Relaxed structures: CsAgMgTe2

A uniaxial stress strained CsAgMgTe2 along [100]. Positive strain is tensile. The atoms and the rest of the lattice relaxed, so that the only stress is the imposed one.

CsAgMgTe2 (I-4m2), relaxed in PBEsol+D3(BJ)-ATM (our DFT code):
{"group": "I-4m2", "cell": {"a": 4.442, "c": 15.248}, "sites": [["Ag", "2d", 0, 0.5, 0.75], ["Cs", "2a", 0, 0, 0], ["Mg", "2c", 0, 0.5, 0.25], ["Te", "4e", 0, 0, 0.3633]]}

CsAgMgTe2 (I-4m2), relaxed in r2SCAN+rVV10 (VASP):
{"group": "I-4m2", "cell": {"a": 4.57, "c": 15.796}, "sites": [["Ag", "2d", 0, 0.5, 0.75], ["Cs", "2a", 0, 0, 0], ["Mg", "2c", 0, 0.5, 0.25], ["Te", "4e", 0, 0, 0.3581]]}

CsAgMgTe2 (I-4m2), relaxed in PBEsol+D3 (SIESTA):
{"group": "I-4m2", "cell": {"a": 4.525, "c": 15.377}, "sites": [["Ag", "2d", 0, 0.5, 0.75], ["Cs", "2a", 0, 0, 0], ["Mg", "2c", 0, 0.5, 0.25], ["Te", "4e", 0, 0, 0.3623]]}

CsAgMgTe2 (I-4m2), -1.5% uniaxial strain along [100], relaxed in r2SCAN (our DFT code):
{"group": "Imm2", "cell": {"a": 4.538, "b": 4.613, "c": 16.092}, "sites": [["Ag", "2b", 0, 0.5, 0.2513], ["Cs", "2a", 0, 0, 0.9995], ["Mg", "2b", 0, 0.5, 0.7491], ["Te", "2a", 0, 0, 0.3565], ["Te", "2a", 0, 0, 0.6435]]}

CsAgMgTe2 (I-4m2), -1.5% uniaxial strain along [100], relaxed in PBEsol (VASP):
{"group": "Imm2", "cell": {"a": 4.462, "b": 4.536, "c": 15.767}, "sites": [["Ag", "2b", 0, 0.5, 0.2514], ["Cs", "2a", 0, 0, 0.9995], ["Mg", "2b", 0, 0.5, 0.7491], ["Te", "2a", 0, 0, 0.3595], ["Te", "2a", 0, 0, 0.6406]]}

CsAgMgTe2 (I-4m2), -1.5% uniaxial strain along [100], relaxed in PBEsol+D3(BJ)-ATM (our DFT code):
{"group": "Imm2", "cell": {"a": 4.375, "b": 4.451, "c": 15.34}, "sites": [["Ag", "2b", 0, 0.5, 0.2515], ["Cs", "2a", 0, 0, 0.9996], ["Mg", "2b", 0, 0.5, 0.7489], ["Te", "2a", 0, 0, 0.3634], ["Te", "2a", 0, 0, 0.6366]]}

CsAgMgTe2 (I-4m2), -1.5% uniaxial strain along [100], relaxed in r2SCAN+rVV10 (VASP):
{"group": "Imm2", "cell": {"a": 4.501, "b": 4.576, "c": 15.891}, "sites": [["Ag", "2b", 0, 0.5, 0.2514], ["Cs", "2a", 0, 0, 0.9995], ["Mg", "2b", 0, 0.5, 0.749], ["Te", "2a", 0, 0, 0.3583], ["Te", "2a", 0, 0, 0.6417]]}

CsAgMgTe2 (I-4m2), -1.5% uniaxial strain along [100], relaxed in PBEsol+D3 (SIESTA):
{"group": "Imm2", "cell": {"a": 4.457, "b": 4.535, "c": 15.466}, "sites": [["Ag", "2b", 0, 0.5, 0.2514], ["Cs", "2a", 0, 0, 0.9995], ["Mg", "2b", 0, 0.5, 0.7491], ["Te", "2a", 0, 0, 0.3625], ["Te", "2a", 0, 0, 0.6376]]}

CsAgMgTe2 (I-4m2), +1.5% uniaxial strain along [100], relaxed in r2SCAN (our DFT code):
{"group": "Imm2", "cell": {"a": 4.603, "b": 4.676, "c": 15.91}, "sites": [["Ag", "2b", 0, 0.5, 0.2513], ["Cs", "2a", 0, 0, 0.9995], ["Mg", "2b", 0, 0.5, 0.7492], ["Te", "2a", 0, 0, 0.3559], ["Te", "2a", 0, 0, 0.6441]]}

CsAgMgTe2 (I-4m2), +1.5% uniaxial strain along [100], relaxed in PBEsol (VASP):
{"group": "Imm2", "cell": {"a": 4.525, "b": 4.598, "c": 15.579}, "sites": [["Ag", "2b", 0, 0.5, 0.2512], ["Cs", "2a", 0, 0, 0.9995], ["Mg", "2b", 0, 0.5, 0.7492], ["Te", "2a", 0, 0, 0.359], ["Te", "2a", 0, 0, 0.641]]}

CsAgMgTe2 (I-4m2), +1.5% uniaxial strain along [100], relaxed in PBEsol+D3(BJ)-ATM (our DFT code):
{"group": "Imm2", "cell": {"a": 4.434, "b": 4.509, "c": 15.156}, "sites": [["Ag", "2b", 0, 0.5, 0.2514], ["Cs", "2a", 0, 0, 0.9996], ["Mg", "2b", 0, 0.5, 0.749], ["Te", "2a", 0, 0, 0.3631], ["Te", "2a", 0, 0, 0.6369]]}

CsAgMgTe2 (I-4m2), +1.5% uniaxial strain along [100], relaxed in r2SCAN+rVV10 (VASP):
{"group": "Imm2", "cell": {"a": 4.564, "b": 4.638, "c": 15.703}, "sites": [["Ag", "2b", 0, 0.5, 0.2513], ["Cs", "2a", 0, 0, 0.9996], ["Mg", "2b", 0, 0.5, 0.7491], ["Te", "2a", 0, 0, 0.3578], ["Te", "2a", 0, 0, 0.6422]]}

CsAgMgTe2 (I-4m2), +1.5% uniaxial strain along [100], relaxed in PBEsol+D3 (SIESTA):
{"group": "Imm2", "cell": {"a": 4.518, "b": 4.593, "c": 15.289}, "sites": [["Ag", "2b", 0, 0.5, 0.2513], ["Cs", "2a", 0, 0, 0.9994], ["Mg", "2b", 0, 0.5, 0.7492], ["Te", "2a", 0, 0, 0.362], ["Te", "2a", 0, 0, 0.6381]]}

CsAgMgTe2 (I-4m2), +3% uniaxial strain along [100], relaxed in r2SCAN (our DFT code):
{"group": "Imm2", "cell": {"a": 4.6, "b": 4.746, "c": 15.819}, "sites": [["Ag", "2b", 0, 0.5, 0.2524], ["Cs", "2a", 0, 0, 0.999], ["Mg", "2b", 0, 0.5, 0.7485], ["Te", "2a", 0, 0, 0.3556], ["Te", "2a", 0, 0, 0.6445]]}

CsAgMgTe2 (I-4m2), +3% uniaxial strain along [100], relaxed in PBEsol (VASP):
{"group": "Imm2", "cell": {"a": 4.522, "b": 4.666, "c": 15.485}, "sites": [["Ag", "2b", 0, 0.5, 0.2523], ["Cs", "2a", 0, 0, 0.999], ["Mg", "2b", 0, 0.5, 0.7484], ["Te", "2a", 0, 0, 0.3588], ["Te", "2a", 0, 0, 0.6414]]}

CsAgMgTe2 (I-4m2), +3% uniaxial strain along [100], relaxed in PBEsol+D3(BJ)-ATM (our DFT code):
{"group": "Imm2", "cell": {"a": 4.427, "b": 4.575, "c": 15.063}, "sites": [["Ag", "2b", 0, 0.5, 0.2527], ["Cs", "2a", 0, 0, 0.9991], ["Mg", "2b", 0, 0.5, 0.7481], ["Te", "2a", 0, 0, 0.3629], ["Te", "2a", 0, 0, 0.6372]]}

CsAgMgTe2 (I-4m2), +3% uniaxial strain along [100], relaxed in r2SCAN+rVV10 (VASP):
{"group": "Imm2", "cell": {"a": 4.56, "b": 4.707, "c": 15.609}, "sites": [["Ag", "2b", 0, 0.5, 0.2525], ["Cs", "2a", 0, 0, 0.9991], ["Mg", "2b", 0, 0.5, 0.7484], ["Te", "2a", 0, 0, 0.3575], ["Te", "2a", 0, 0, 0.6425]]}

CsAgMgTe2 (I-4m2), +3% uniaxial strain along [100], relaxed in PBEsol+D3 (SIESTA):
{"group": "Imm2", "cell": {"a": 4.509, "b": 4.661, "c": 15.207}, "sites": [["Ag", "2b", 0, 0.5, 0.2526], ["Cs", "2a", 0, 0, 0.9988], ["Mg", "2b", 0, 0.5, 0.7483], ["Te", "2a", 0, 0, 0.3617], ["Te", "2a", 0, 0, 0.6385]]}

CsAgMgTe2 (I-4m2), +3% uniaxial strain along [100], other dimensions held, relaxed in r2SCAN (our DFT code):
{"group": "Imm2", "cell": {"a": 4.607, "b": 4.746, "c": 16.0}, "sites": [["Ag", "2b", 0, 0.5, 0.2523], ["Cs", "2a", 0, 0, 0.999], ["Mg", "2b", 0, 0.5, 0.7486], ["Te", "2a", 0, 0, 0.3547], ["Te", "2a", 0, 0, 0.6454]]}

CsAgMgTe2 (I-4m2), +3% uniaxial strain along [100], other dimensions held, relaxed in PBEsol (VASP):
{"group": "Imm2", "cell": {"a": 4.53, "b": 4.666, "c": 15.673}, "sites": [["Ag", "2b", 0, 0.5, 0.2522], ["Cs", "2a", 0, 0, 0.9991], ["Mg", "2b", 0, 0.5, 0.7485], ["Te", "2a", 0, 0, 0.3578], ["Te", "2a", 0, 0, 0.6425]]}

CsAgMgTe2 (I-4m2), +3% uniaxial strain along [100], other dimensions held, relaxed in PBEsol+D3(BJ)-ATM (our DFT code):
{"group": "Imm2", "cell": {"a": 4.442, "b": 4.575, "c": 15.247}, "sites": [["Ag", "2b", 0, 0.5, 0.2524], ["Cs", "2a", 0, 0, 0.9992], ["Mg", "2b", 0, 0.5, 0.7483], ["Te", "2a", 0, 0, 0.3619], ["Te", "2a", 0, 0, 0.6382]]}

CsAgMgTe2 (I-4m2), +3% uniaxial strain along [100], other dimensions held, relaxed in r2SCAN+rVV10 (VASP):
{"group": "Imm2", "cell": {"a": 4.57, "b": 4.707, "c": 15.797}, "sites": [["Ag", "2b", 0, 0.5, 0.2523], ["Cs", "2a", 0, 0, 0.9992], ["Mg", "2b", 0, 0.5, 0.7485], ["Te", "2a", 0, 0, 0.3566], ["Te", "2a", 0, 0, 0.6434]]}

CsAgMgTe2 (I-4m2), +3% uniaxial strain along [100], other dimensions held, relaxed in PBEsol+D3 (SIESTA):
{"group": "Imm2", "cell": {"a": 4.525, "b": 4.661, "c": 15.378}, "sites": [["Ag", "2b", 0, 0.5, 0.2523], ["Cs", "2a", 0, 0, 0.9989], ["Mg", "2b", 0, 0.5, 0.7485], ["Te", "2a", 0, 0, 0.3608], ["Te", "2a", 0, 0, 0.6394]]}
